Relaxed point defects in Bi2WO6 (Pca21)

Each is one defect in a periodic cell, named by the atoms that it adds and removes. Nearby atoms may have rearranged, and its site needn't be the most stable one. Unless it was free, the lattice is the bulk crystal's, which may come from another functional.

V in place of one W atom (Bi32O96VW15, charge +1), loosely relaxed in r2SCAN:
144
Lattice="0 0 -10.9997 10.9602 0 -5.4998 0 -16.569 0" pbc="T T T"
O 10.535 -2.395 -16.034
O 9.516 -16.556 -14.979
O 9.64 -8.291 -15.028
O 9.759 -12.769 -14.918
O 9.738 -4.429 -14.62
Bi 8.072 -15.254 -13.791
Bi 8.338 -9.596 -13.834
W 8.27 -4.128 -13.692
Bi 10.834 -1.219 -13.717
W 5.487 -12.42 -13.639
O 5.046 -10.64 -13.265
O 10.521 -10.646 -13.275
O 7.783 -5.904 -13.307
O 5.887 -14.204 -13.21
O 8.612 -2.338 -13.227
O 4.172 -16.531 -12.258
O 6.917 -16.543 -12.253
O 4.037 -8.263 -12.3
O 6.774 -8.278 -12.291
O 9.537 -8.274 -12.311
O 9.663 -16.55 -12.242
O 3.938 -12.755 -12.156
O 9.413 -12.749 -12.162
O 6.616 -3.775 -12.228
O 6.742 -12.089 -11.907
O 3.988 -4.531 -11.883
O 9.469 -4.479 -11.921
Bi 5.351 -9.554 -11.091
Bi 10.816 -9.566 -11.062
Bi 2.619 -7.018 -11.138
Bi 8.084 -7.005 -11.1
Bi 2.875 -1.257 -11.062
Bi 8.323 -1.265 -11.068
Bi 5.604 -15.272 -11.042
W 2.709 -12.421 -10.889
W 8.188 -12.423 -10.888
W 5.449 -4.109 -10.922
W 10.917 -4.14 -10.907
V 0.312 -3.907 -10.76
O 0.325 -5.908 -10.664
O 2.305 -14.206 -10.47
O 7.814 -14.208 -10.454
O 3.164 -10.639 -10.508
O 8.634 -10.639 -10.517
O 5.998 -5.83 -10.456
O 5 -2.34 -10.499
O 10.524 -2.374 -10.446
O 4.167 -8.256 -9.557
O 9.635 -8.278 -9.556
O 1.406 -8.237 -9.554
O 1.274 -16.558 -9.497
O 4.023 -16.535 -9.509
O 6.904 -8.268 -9.54
O 7.034 -3.563 -9.486
O 6.77 -0.011 -9.503
O 9.501 -0.033 -9.47
O 4.269 -12.777 -9.416
O 9.759 -12.748 -9.422
O 1.599 -3.836 -9.421
O 6.937 -12.09 -9.156
O 9.628 -4.553 -9.215
O 1.469 -12.096 -9.148
O 4.256 -4.456 -9.091
Bi 2.844 -9.545 -8.36
Bi 2.592 -15.27 -8.312
Bi 8.089 -15.309 -8.294
Bi 8.335 -9.55 -8.336
Bi 5.569 -7.05 -8.303
Bi 5.313 -1.254 -8.301
Bi 10.885 -1.256 -8.271
Bi 0.073 -7.061 -8.249
W 8.173 -4.156 -8.231
W 0.009 -12.424 -8.14
W 5.485 -12.426 -8.144
W 2.815 -4.161 -8.071
O 5.021 -10.648 -7.783
O 10.525 -10.636 -7.772
O 2.312 -5.923 -7.753
O 0.396 -14.205 -7.684
O 5.886 -14.208 -7.705
O 7.869 -5.857 -7.657
O 3.133 -2.354 -7.685
O 8.867 -2.733 -7.36
O 4.156 -16.549 -6.755
O 1.282 -8.293 -6.792
O 4.034 -8.273 -6.815
O 6.777 -8.29 -6.793
O 9.514 -8.278 -6.783
O 6.543 -3.799 -6.78
O 1.41 -0.005 -6.751
O 6.902 -0.029 -6.755
O 3.94 -12.76 -6.655
O 9.417 -12.743 -6.664
O 1.173 -3.798 -6.68
O 9.633 -0.038 -6.736
O 1.27 -12.077 -6.41
O 6.748 -12.072 -6.413
O 3.94 -4.479 -6.352
O 10.271 -5.296 -6.016
Bi 5.587 -15.281 -5.565
Bi 5.331 -9.564 -5.595
Bi 10.833 -9.558 -5.595
Bi 2.6 -7.013 -5.57
Bi 0.121 -15.272 -5.532
Bi 8.1 -7.055 -5.522
Bi 2.86 -1.261 -5.536
W 2.71 -12.422 -5.391
W 8.19 -12.419 -5.395
W 5.459 -4.133 -5.395
Bi 8.302 -1.222 -5.442
O 2.311 -14.208 -4.966
O 7.805 -14.201 -4.967
O 3.164 -10.642 -5.016
O 8.646 -10.645 -4.994
O 0.445 -5.912 -5.027
O 5.904 -5.906 -5.029
O 5.066 -2.356 -4.951
O 1.423 -8.299 -4.059
O 4.164 -8.274 -4.057
O 1.304 -16.565 -3.999
O 4.043 -16.541 -4.005
O 6.787 -16.548 -4.009
O 6.894 -8.327 -4.033
O 7.062 -3.797 -4.016
O 4.267 -12.763 -3.911
O 1.529 -3.782 -3.899
O 1.469 -12.087 -3.653
O 6.941 -12.091 -3.654
O 4.207 -4.485 -3.636
Bi 2.853 -9.562 -2.857
Bi 2.619 -15.272 -2.799
Bi 0.107 -6.995 -2.847
Bi 5.611 -7.009 -2.849
Bi 5.345 -1.259 -2.79
W 0.011 -12.418 -2.643
W 2.755 -4.12 -2.635
O 2.245 -5.883 -2.253
O 0.395 -14.201 -2.209
O 3.213 -2.338 -2.226
O 1.417 -16.565 -1.273
O 1.297 -8.294 -1.316
O 1.318 -3.637 -1.093
O 1.27 -12.075 -0.911
Bi 0.106 -15.292 -0.054

V in place of one W atom (Bi32O96VW15, charge +3), loosely relaxed in r2SCAN:
144
Lattice="0 0 -10.9997 10.9602 0 -5.4998 0 -16.569 0" pbc="T T T"
O 10.392 -2.726 -15.994
O 9.54 -8.158 -15.079
O 9.561 -0.033 -15.003
O 9.748 -12.746 -14.922
O 9.36 -4.875 -14.78
Bi 8.116 -15.26 -13.82
Bi 8.35 -9.589 -13.827
W 5.493 -12.417 -13.655
Bi 10.883 -1.24 -13.724
W 7.988 -4.105 -13.452
O 5.027 -10.64 -13.283
O 10.528 -10.62 -13.308
O 8.759 -2.449 -13.317
O 5.93 -14.192 -13.222
O 7.614 -5.923 -13.156
O 4.215 -16.507 -12.273
O 6.959 -16.522 -12.262
O 4.01 -8.283 -12.323
O 6.757 -8.337 -12.306
O 9.546 -8.258 -12.337
O 9.692 -0.017 -12.257
O 3.966 -12.756 -12.151
O 9.436 -12.718 -12.159
O 9.563 -4.569 -12.078
O 6.721 -3.687 -12.064
O 6.764 -12.062 -11.932
O 4.063 -4.49 -11.928
Bi 0.131 -15.295 -11.062
Bi 5.647 -15.234 -11.066
Bi 5.313 -9.598 -11.118
Bi 10.831 -9.559 -11.096
Bi 8.053 -7.055 -11.096
Bi 2.556 -6.991 -11.132
Bi 2.917 -1.203 -11.055
W 10.939 -4.158 -10.968
Bi 8.339 -1.205 -10.998
W 2.715 -12.426 -10.901
W 8.198 -12.402 -10.898
W 5.392 -4.146 -10.804
V 0.614 -3.935 -10.751
O 0.488 -5.641 -10.748
O 2.311 -14.209 -10.492
O 7.826 -14.177 -10.458
O 3.151 -10.636 -10.519
O 8.645 -10.606 -10.524
O 5.964 -5.889 -10.517
O 10.497 -2.433 -10.487
O 5.01 -2.367 -10.421
O 4.136 -8.269 -9.558
O 1.359 -8.242 -9.58
O 6.826 -16.563 -9.525
O 4.062 -16.527 -9.501
O 6.889 -8.324 -9.532
O 9.658 -8.287 -9.55
O 1.329 -0.012 -9.542
O 9.518 -0.041 -9.48
O 4.265 -12.773 -9.416
O 9.746 -12.709 -9.412
O 6.971 -3.722 -9.36
O 1.768 -3.61 -9.419
O 9.602 -4.595 -9.265
O 1.466 -12.096 -9.176
O 6.926 -12.041 -9.182
O 4.283 -4.526 -9.116
Bi 2.809 -9.567 -8.387
Bi 8.343 -9.601 -8.396
Bi 2.619 -15.265 -8.329
Bi 8.123 -15.295 -8.279
Bi 5.521 -7.113 -8.324
Bi 0.095 -7.013 -8.273
Bi 10.925 -1.255 -8.267
Bi 5.376 -1.207 -8.259
W 0.013 -12.416 -8.159
W 5.494 -12.422 -8.156
W 8.219 -4.193 -8.177
W 2.894 -4.157 -8.007
O 4.994 -10.651 -7.768
O 10.553 -10.602 -7.767
O 2.263 -5.885 -7.83
O 0.39 -14.201 -7.714
O 5.93 -14.193 -7.736
O 3.275 -2.388 -7.595
O 8.896 -2.698 -7.458
O 8.053 -5.865 -7.439
O 4.187 -16.518 -6.753
O 1.287 -8.269 -6.811
O 4.04 -8.288 -6.841
O 6.759 -8.314 -6.789
O 9.471 -8.217 -6.76
O 1.431 -0.001 -6.785
O 6.949 -0.009 -6.764
O 3.959 -12.777 -6.653
O 9.436 -12.709 -6.667
O 1.238 -3.778 -6.702
O 6.636 -3.813 -6.672
O 9.686 -0.074 -6.74
O 1.284 -12.077 -6.441
O 6.759 -12.054 -6.434
O 4.021 -4.611 -6.399
Bi 0.141 -15.262 -5.572
Bi 5.639 -15.256 -5.564
Bi 5.265 -9.644 -5.614
Bi 10.809 -9.539 -5.617
Bi 2.614 -7.043 -5.554
Bi 8.021 -7.16 -5.504
Bi 8.361 -1.276 -5.453
Bi 2.884 -1.215 -5.512
W 2.711 -12.432 -5.41
W 8.199 -12.396 -5.406
W 5.483 -4.164 -5.364
O 2.303 -14.211 -4.989
O 7.828 -14.182 -4.985
O 3.169 -10.641 -5.043
O 8.651 -10.616 -5.001
O 6.063 -5.953 -5.028
O 0.472 -5.909 -5.043
O 8.845 -5.181 -5.031
O 5.035 -2.411 -4.987
O 1.426 -8.272 -4.062
O 4.136 -8.297 -4.083
O 1.317 -16.545 -4.021
O 4.079 -16.504 -4.015
O 6.835 -16.546 -4.037
O 6.89 -8.31 -4.033
O 1.552 -3.77 -3.975
O 4.261 -12.773 -3.914
O 6.877 -3.76 -3.808
O 1.467 -12.083 -3.681
O 6.932 -12.067 -3.682
O 4.206 -4.602 -3.7
Bi 2.825 -9.572 -2.852
Bi 0.103 -6.972 -2.864
Bi 2.621 -15.24 -2.821
Bi 5.537 -7.043 -2.806
Bi 5.358 -1.213 -2.789
W 2.764 -4.104 -2.708
W 0.02 -12.402 -2.648
O 2.244 -5.844 -2.252
O 3.306 -2.35 -2.34
O 0.395 -14.187 -2.228
O 1.443 -16.555 -1.303
O 1.262 -8.27 -1.333
O 1.39 -3.517 -1.212
O 1.29 -12.071 -0.938

V in place of one W atom (Bi32O96VW15, atomic moments summing to 0.9 μB), loosely relaxed in r2SCAN:
144
Lattice="0 0 -10.9997 10.9602 0 -5.4998 0 -16.569 0" pbc="T T T"
O 10.596 -2.301 -16.026
O 9.515 -16.54 -14.976
O 9.636 -8.277 -15.033
O 9.759 -12.774 -14.911
O 9.695 -4.402 -14.685
Bi 8.068 -15.265 -13.776
Bi 8.331 -9.574 -13.831
Bi 10.842 -1.239 -13.76
W 8.263 -4.126 -13.682
W 5.487 -12.419 -13.631
O 5.046 -10.638 -13.259
O 10.516 -10.647 -13.273
O 7.8 -5.913 -13.312
O 5.881 -14.201 -13.2
O 8.616 -2.326 -13.235
O 4.171 -16.541 -12.262
O 4.027 -8.261 -12.296
O 6.774 -8.27 -12.284
O 9.539 -8.26 -12.311
O 6.917 -16.552 -12.244
O 9.662 -16.555 -12.245
O 9.415 -12.753 -12.155
O 6.665 -3.787 -12.177
O 3.939 -12.749 -12.149
O 9.49 -4.465 -11.952
O 6.744 -12.086 -11.904
O 4.02 -4.524 -11.921
Bi 2.602 -6.986 -11.152
Bi 0.111 -15.299 -11.052
Bi 5.344 -9.536 -11.09
Bi 10.818 -9.547 -11.057
Bi 8.076 -6.989 -11.095
Bi 2.866 -1.297 -11.094
Bi 8.336 -1.283 -11.075
Bi 5.593 -15.3 -11.031
W 2.709 -12.417 -10.881
W 8.188 -12.425 -10.88
W 5.444 -4.121 -10.91
W 10.937 -4.131 -10.919
O 0.342 -5.94 -10.662
V 0.238 -3.918 -10.747
O 2.307 -14.2 -10.466
O 3.164 -10.637 -10.498
O 8.639 -10.642 -10.512
O 5.994 -5.852 -10.463
O 10.532 -2.361 -10.477
O 5.001 -2.336 -10.513
O 7.809 -14.205 -10.448
O 9.629 -8.277 -9.556
O 1.408 -8.242 -9.555
O 1.279 -16.554 -9.5
O 4.019 -16.557 -9.51
O 6.906 -8.261 -9.532
O 4.171 -8.25 -9.544
O 6.764 -0.02 -9.496
O 9.498 -0.048 -9.463
O 4.267 -12.773 -9.409
O 9.758 -12.752 -9.415
O 1.616 -3.86 -9.446
O 7 -3.575 -9.432
O 6.937 -12.084 -9.153
O 9.606 -4.528 -9.233
O 1.467 -12.09 -9.145
O 4.272 -4.458 -9.124
Bi 2.846 -9.531 -8.355
Bi 2.603 -15.289 -8.311
Bi 8.09 -15.334 -8.285
Bi 8.327 -9.542 -8.333
Bi 0.085 -7.044 -8.265
Bi 5.561 -7.031 -8.306
Bi 5.307 -1.28 -8.309
Bi 10.886 -1.272 -8.265
W 8.167 -4.153 -8.209
W 0.009 -12.422 -8.133
W 5.487 -12.424 -8.136
W 2.8 -4.156 -8.114
O 5.025 -10.645 -7.774
O 10.521 -10.636 -7.766
O 2.327 -5.931 -7.765
O 0.406 -14.199 -7.675
O 5.889 -14.203 -7.7
O 7.888 -5.869 -7.663
O 3.126 -2.351 -7.713
O 8.885 -2.726 -7.352
O 4.164 -16.564 -6.758
O 1.285 -8.278 -6.795
O 4.037 -8.261 -6.807
O 6.775 -8.277 -6.792
O 9.504 -8.274 -6.78
O 1.425 -0.004 -6.75
O 9.421 -12.746 -6.656
O 1.187 -3.806 -6.702
O 6.599 -3.835 -6.694
O 6.917 -0.043 -6.747
O 9.641 -0.04 -6.734
O 3.942 -12.758 -6.649
O 1.273 -12.07 -6.406
O 6.751 -12.069 -6.409
O 3.966 -4.465 -6.385
O 10.306 -5.424 -6.1
Bi 5.602 -15.31 -5.558
Bi 5.342 -9.544 -5.586
Bi 10.828 -9.548 -5.594
Bi 2.598 -6.985 -5.571
Bi 0.122 -15.293 -5.535
Bi 8.113 -7.027 -5.524
Bi 2.866 -1.277 -5.539
W 2.711 -12.419 -5.384
W 8.191 -12.421 -5.387
W 5.425 -4.135 -5.356
Bi 8.337 -1.253 -5.433
O 0.43 -5.917 -5.05
O 2.31 -14.202 -4.959
O 7.803 -14.199 -4.96
O 3.169 -10.64 -5.01
O 8.646 -10.646 -4.985
O 5.872 -5.916 -4.992
O 5.061 -2.336 -4.962
O 1.424 -8.296 -4.068
O 4.166 -8.262 -4.053
O 6.789 -16.555 -3.997
O 4.044 -16.546 -4.011
O 6.888 -8.314 -4.023
O 7.006 -3.796 -3.952
O 1.308 -0.006 -3.998
O 4.266 -12.761 -3.905
O 1.484 -3.784 -3.931
O 1.468 -12.08 -3.65
O 6.941 -12.091 -3.649
O 4.143 -4.441 -3.644
Bi 2.852 -9.547 -2.859
Bi 5.602 -6.975 -2.851
Bi 2.624 -15.286 -2.798
Bi 0.11 -6.975 -2.844
Bi 5.328 -1.291 -2.794
W 0.011 -12.416 -2.637
W 2.66 -4.097 -2.592
O 2.266 -5.925 -2.284
O 3.208 -2.3 -2.254
O 0.405 -14.195 -2.204
O 1.285 -8.286 -1.318
O 1.418 -0.002 -1.277
O 1.347 -3.687 -1.163
O 1.272 -12.067 -0.908

V in place of one W atom (Bi32O96VW15, charge +2, atomic moments summing to 0.9 μB), loosely relaxed in r2SCAN:
144
Lattice="0 0 -10.9997 10.9602 0 -5.4998 0 -16.569 0" pbc="T T T"
O 10.563 -2.316 -16.041
O 9.512 -16.529 -14.97
O 9.641 -8.289 -15.031
O 9.764 -12.767 -14.921
O 9.724 -4.405 -14.722
Bi 8.343 -9.609 -13.852
Bi 8.068 -15.237 -13.784
W 8.279 -4.119 -13.721
Bi 10.845 -1.177 -13.694
W 5.491 -12.418 -13.639
O 5.05 -10.63 -13.263
O 10.519 -10.643 -13.274
O 7.804 -5.894 -13.334
O 5.883 -14.2 -13.212
O 8.618 -2.342 -13.236
O 4.168 -16.529 -12.254
O 6.911 -16.544 -12.258
O 4.058 -8.268 -12.3
O 6.789 -8.279 -12.301
O 9.556 -8.28 -12.309
O 9.657 -16.531 -12.232
O 3.938 -12.749 -12.161
O 9.413 -12.744 -12.166
O 6.631 -3.778 -12.235
O 9.506 -4.481 -11.977
O 6.742 -12.085 -11.906
O 3.996 -4.543 -11.89
Bi 5.382 -9.571 -11.104
Bi 10.814 -9.602 -11.057
Bi 2.661 -7.069 -11.135
Bi 8.085 -6.999 -11.102
Bi 8.32 -1.258 -11.057
Bi 5.607 -15.271 -11.036
Bi 2.876 -1.237 -11.038
W 2.712 -12.416 -10.891
W 8.19 -12.424 -10.89
W 5.459 -4.106 -10.932
W 10.919 -4.141 -10.91
O 0.337 -5.913 -10.657
V 0.307 -3.834 -10.681
O 2.309 -14.198 -10.468
O 7.817 -14.207 -10.462
O 3.179 -10.635 -10.511
O 8.638 -10.635 -10.522
O 6.004 -5.827 -10.46
O 4.994 -2.339 -10.51
O 10.518 -2.38 -10.448
O 4.174 -8.258 -9.572
O 9.644 -8.284 -9.566
O 1.279 -16.537 -9.486
O 4.028 -16.524 -9.504
O 1.416 -8.259 -9.547
O 6.917 -8.261 -9.541
O 7.009 -3.555 -9.472
O 6.775 -0.006 -9.504
O 9.501 -0.029 -9.468
O 4.274 -12.771 -9.419
O 9.763 -12.747 -9.425
O 1.56 -3.783 -9.384
O 6.946 -12.09 -9.158
O 9.605 -4.561 -9.243
O 1.474 -12.087 -9.148
O 4.224 -4.459 -9.113
Bi 2.859 -9.572 -8.375
Bi 2.599 -15.254 -8.308
Bi 8.091 -15.303 -8.292
Bi 8.336 -9.555 -8.34
Bi 5.568 -7.046 -8.313
Bi 5.318 -1.246 -8.295
Bi 10.882 -1.239 -8.258
Bi 0.087 -7.115 -8.203
W 8.168 -4.151 -8.237
W 0.013 -12.422 -8.144
W 5.492 -12.425 -8.147
W 2.827 -4.159 -8.044
O 5.031 -10.641 -7.789
O 10.523 -10.633 -7.773
O 2.29 -5.919 -7.762
O 0.402 -14.197 -7.682
O 5.884 -14.204 -7.706
O 3.146 -2.352 -7.683
O 7.878 -5.839 -7.628
O 8.884 -2.762 -7.34
O 1.289 -8.314 -6.782
O 4.041 -8.273 -6.826
O 6.775 -8.291 -6.799
O 9.509 -8.275 -6.788
O 6.54 -3.784 -6.771
O 1.405 -16.557 -6.745
O 4.154 -16.543 -6.75
O 3.94 -12.749 -6.658
O 9.418 -12.745 -6.665
O 6.899 -0.014 -6.749
O 9.626 -0.019 -6.735
O 1.207 -3.789 -6.647
O 1.27 -12.072 -6.408
O 6.747 -12.072 -6.413
O 3.946 -4.495 -6.371
O 10.338 -5.407 -6.01
Bi 5.576 -15.271 -5.564
Bi 5.329 -9.578 -5.606
Bi 10.83 -9.563 -5.608
Bi 2.618 -7.019 -5.571
Bi 0.119 -15.254 -5.518
Bi 8.086 -7.076 -5.52
Bi 2.855 -1.243 -5.523
W 2.71 -12.421 -5.391
W 8.19 -12.422 -5.396
W 5.461 -4.127 -5.395
Bi 8.292 -1.194 -5.43
O 2.316 -14.203 -4.965
O 7.802 -14.199 -4.966
O 3.165 -10.635 -5.014
O 8.646 -10.642 -4.998
O 0.441 -5.925 -5.031
O 5.912 -5.905 -5.034
O 5.044 -2.366 -4.944
O 1.435 -8.309 -4.067
O 4.17 -8.273 -4.059
O 1.301 -16.556 -3.995
O 4.038 -16.537 -3.998
O 6.782 -16.54 -4.006
O 6.893 -8.333 -4.045
O 7.043 -3.787 -4.01
O 4.271 -12.751 -3.913
O 1.498 -3.801 -3.864
O 1.473 -12.081 -3.651
O 6.947 -12.089 -3.651
O 4.179 -4.51 -3.648
Bi 2.865 -9.585 -2.876
Bi 0.128 -7.014 -2.874
Bi 5.623 -7.001 -2.856
Bi 2.618 -15.266 -2.789
Bi 5.344 -1.246 -2.777
W 0.013 -12.416 -2.644
W 2.752 -4.136 -2.625
O 0.4 -14.196 -2.208
O 2.236 -5.904 -2.227
O 3.182 -2.363 -2.2
O 1.416 -16.557 -1.268
O 1.298 -8.297 -1.313
O 1.265 -3.687 -1.053
O 1.271 -12.066 -0.91
Bi 0.107 -15.283 -0.053

V in place of one W atom (Bi64O192VW31, charge -1), relaxed in r2SCAN:
288
Lattice="-10.9602 0 10.9997 10.9602 0 10.9997 0 16.569 0" pbc="T T T"
O -0.437 14.137 0.503
O -1.306 8.32 1.428
O -1.432 16.529 1.48
O 1.3 16.536 1.489
O -1.172 3.802 1.56
O 1.491 4.469 1.867
O -1.299 12.06 1.867
Bi 0.137 9.657 2.57
Bi -0.137 15.202 2.63
Bi 2.604 1.245 2.71
Bi -2.603 7.04 2.653
W 2.772 12.449 2.845
W 0.023 4.138 2.856
W -2.723 12.416 2.852
O -0.43 5.92 3.215
O -3.203 10.646 3.246
O 2.307 10.662 3.205
O 0.403 2.352 3.291
O -2.327 14.207 3.286
O 3.171 14.223 3.319
O -1.453 8.311 4.191
O 1.294 8.315 4.171
O 4.039 8.299 4.195
O -1.295 16.539 4.23
O 1.447 16.542 4.249
O 4.185 0.006 4.258
O -1.562 3.807 4.312
O 3.914 3.803 4.314
O -4.316 12.774 4.343
O 1.182 12.765 4.317
O -4.041 16.553 4.255
O -4.225 4.478 4.614
O 1.251 4.476 4.612
O -1.486 12.091 4.614
O 4.013 12.086 4.633
Bi 0.12 1.238 5.435
Bi 5.343 7.018 5.404
Bi -0.127 7.051 5.38
Bi -2.879 9.562 5.402
Bi 2.599 9.571 5.385
Bi -2.606 15.28 5.441
Bi -5.351 1.268 5.458
Bi 2.871 15.292 5.456
W -2.761 4.141 5.607
W 2.713 4.135 5.607
W -5.525 12.434 5.622
W -0.023 12.432 5.607
W 5.475 12.43 5.62
O -3.145 2.357 6.043
O 2.333 2.355 6.043
O -2.305 5.915 5.984
O 3.172 5.913 5.982
O 5.926 10.648 5.991
O -5.07 10.656 5.997
O 0.433 10.657 5.986
O -0.405 14.212 6.044
O -5.904 14.219 6.056
O 5.093 14.213 6.052
O -6.793 8.295 6.946
O -4.055 8.279 6.949
O -1.306 8.3 6.946
O 1.437 8.286 6.941
O 4.179 8.294 6.946
O 6.917 8.275 6.947
O -6.922 0.009 7.008
O 4.05 0.005 7.01
O -4.184 16.56 7.008
O -1.442 16.566 7
O 1.301 16.557 7.006
O 6.788 16.558 7.005
O -6.654 3.796 7.063
O -1.174 3.799 7.063
O 4.307 3.798 7.063
O -3.931 12.771 7.076
O 1.567 12.767 7.067
O 7.058 12.752 7.09
O -3.991 4.472 7.366
O 1.49 4.469 7.366
O 6.971 4.474 7.365
O -6.763 12.114 7.381
O -1.261 12.101 7.362
O 4.235 12.097 7.37
Bi 2.871 7.016 8.149
Bi -2.87 1.266 8.206
Bi 2.614 1.266 8.207
Bi 8.101 1.252 8.222
Bi -8.099 7.027 8.167
Bi -2.613 7.016 8.151
Bi -5.364 9.561 8.162
Bi 0.131 9.561 8.155
Bi 5.614 9.559 8.155
Bi -5.615 15.298 8.213
Bi -0.13 15.297 8.21
Bi 5.364 15.296 8.217
W -5.459 4.14 8.357
W 0.022 4.137 8.358
W 5.504 4.136 8.357
W -8.24 12.448 8.372
W -2.725 12.432 8.361
W 2.768 12.431 8.36
W 8.28 12.413 8.373
O -5.921 5.914 8.724
O -0.432 5.914 8.727
O 5.048 5.914 8.727
O 7.797 10.636 8.722
O -8.668 10.651 8.718
O -3.177 10.654 8.729
O 2.31 10.653 8.728
O -5.076 2.358 8.804
O 0.404 2.358 8.804
O 5.894 2.357 8.801
O -7.834 14.229 8.798
O -2.338 14.213 8.804
O 3.148 14.212 8.802
O 8.646 14.212 8.785
O -6.932 8.306 9.691
O -4.182 8.282 9.699
O -1.438 8.29 9.698
O 1.304 8.28 9.697
O 4.045 8.291 9.699
O 6.788 8.282 9.699
O 9.522 8.299 9.691
O 6.929 16.544 9.749
O -9.526 16.556 9.75
O 9.668 16.551 9.747
O -6.792 0.006 9.758
O -1.306 0.007 9.756
O 4.179 0.003 9.757
O -7.046 3.806 9.815
O -1.565 3.807 9.816
O 3.919 3.803 9.814
O 9.397 3.808 9.811
O -4.307 12.762 9.819
O 1.18 12.763 9.816
O 6.682 12.76 9.831
O -4.048 16.561 9.758
O 1.435 16.563 9.756
O -9.711 4.477 10.114
O -4.229 4.481 10.115
O 1.255 4.476 10.116
O 6.734 4.477 10.116
O -6.982 12.102 10.123
O -1.486 12.092 10.112
O 4.004 12.093 10.11
O 9.505 12.072 10.078
Bi -5.633 7.034 10.906
Bi -0.132 7.012 10.907
Bi 5.357 7.02 10.908
Bi 10.83 7.033 10.907
Bi -8.398 9.629 10.882
Bi -2.877 9.558 10.906
Bi 2.611 9.557 10.908
Bi 8.101 9.58 10.899
Bi 8.391 15.217 10.935
Bi -10.84 1.255 10.961
Bi -5.364 1.266 10.963
Bi 0.124 1.273 10.961
Bi 5.627 1.252 10.958
V 10.927 12.427 10.997
Bi -8.109 15.278 10.958
Bi -2.618 15.297 10.962
Bi 2.868 15.295 10.96
W -8.248 4.137 11.107
W -2.767 4.139 11.108
W 2.719 4.136 11.108
W 8.199 4.139 11.107
W -5.513 12.432 11.111
W -0.024 12.432 11.107
W 5.466 12.433 11.11
O -10.508 10.724 11.449
O -8.634 2.355 11.541
O -3.151 2.36 11.547
O 2.332 2.355 11.546
O 7.824 2.353 11.542
O -7.797 5.918 11.481
O -2.306 5.915 11.486
O 3.178 5.91 11.486
O 8.659 5.917 11.479
O -5.049 10.653 11.477
O 0.434 10.654 11.482
O 5.912 10.651 11.483
O -5.887 14.217 11.542
O -0.408 14.214 11.541
O 5.068 14.216 11.537
O -9.534 8.319 12.419
O -6.789 8.309 12.448
O -4.047 8.281 12.447
O -1.306 8.29 12.447
O 1.434 8.277 12.447
O 4.172 8.287 12.445
O 6.915 8.29 12.446
O -1.439 0.006 12.507
O 4.043 0.004 12.508
O 6.786 16.545 12.508
O -6.92 16.563 12.507
O -4.178 16.567 12.506
O 1.301 16.565 12.507
O -6.657 3.8 12.56
O -1.175 3.799 12.564
O 4.309 3.793 12.564
O -9.342 12.81 12.563
O -3.915 12.771 12.563
O 1.561 12.772 12.562
O 7.009 12.77 12.579
O -3.994 4.477 12.866
O 1.491 4.47 12.867
O 6.972 4.472 12.863
O -6.696 12.104 12.879
O -1.249 12.099 12.861
O 4.224 12.099 12.862
Bi -8.109 7.051 13.646
Bi -5.356 9.567 13.65
Bi 8.11 1.232 13.703
Bi -2.868 1.275 13.713
Bi 2.614 1.269 13.712
Bi -2.614 7.012 13.655
Bi 2.868 7.006 13.656
Bi 0.129 9.559 13.656
Bi 5.606 9.564 13.656
Bi -5.606 15.292 13.713
Bi -0.128 15.298 13.712
Bi 5.356 15.29 13.705
W -5.463 4.141 13.857
W 0.023 4.137 13.857
W 5.508 4.134 13.857
W -2.717 12.431 13.854
W 2.76 12.433 13.854
O -5.926 5.915 14.226
O -0.434 5.914 14.226
O 5.047 5.911 14.225
O -3.172 10.652 14.218
O 2.304 10.653 14.22
O -5.074 2.361 14.301
O 0.406 2.358 14.303
O 5.899 2.356 14.301
O -2.33 14.213 14.296
O 3.145 14.215 14.296
O -4.18 8.281 15.195
O -1.438 8.288 15.196
O 1.3 8.28 15.197
O 4.035 8.283 15.198
O 6.771 8.28 15.198
O -1.303 0.005 15.257
O 4.177 0.005 15.255
O -1.564 3.807 15.314
O 3.92 3.801 15.316
O -4.283 12.76 15.325
O 1.177 12.768 15.303
O -4.039 16.566 15.257
O 1.435 16.564 15.255
O -4.23 4.481 15.615
O 1.253 4.477 15.614
O -1.486 12.087 15.601
O 3.977 12.098 15.618
Bi -0.131 7.015 16.41
Bi 5.345 7.014 16.41
Bi -2.873 9.556 16.406
Bi 2.607 9.559 16.408
Bi -5.352 1.271 16.464
Bi 0.123 1.27 16.466
Bi -2.614 15.292 16.464
Bi 2.865 15.297 16.461
W -2.765 4.138 16.607
W 2.717 4.137 16.607
W -0.024 12.43 16.593
O -3.144 2.358 17.046
O 2.332 2.356 17.045
O -2.305 5.915 16.984
O 3.172 5.913 16.986
O 0.439 10.653 16.966
O -0.413 14.212 17.029
O -1.308 8.291 17.944
O 1.43 8.285 17.946
O -1.433 16.564 18.006
O 1.303 16.563 18.004
O -1.173 3.802 18.062
O 1.547 12.776 18.054
O -1.241 12.088 18.341
O 1.491 4.467 18.367
Bi 2.611 1.27 19.213
Bi -2.612 7.013 19.156
Bi 0.116 9.573 19.154
Bi -0.113 15.278 19.211
W 0.023 4.138 19.356
O -0.431 5.918 19.724
O 0.403 2.355 19.802
O 1.289 8.3 20.688
O 1.154 12.768 20.796
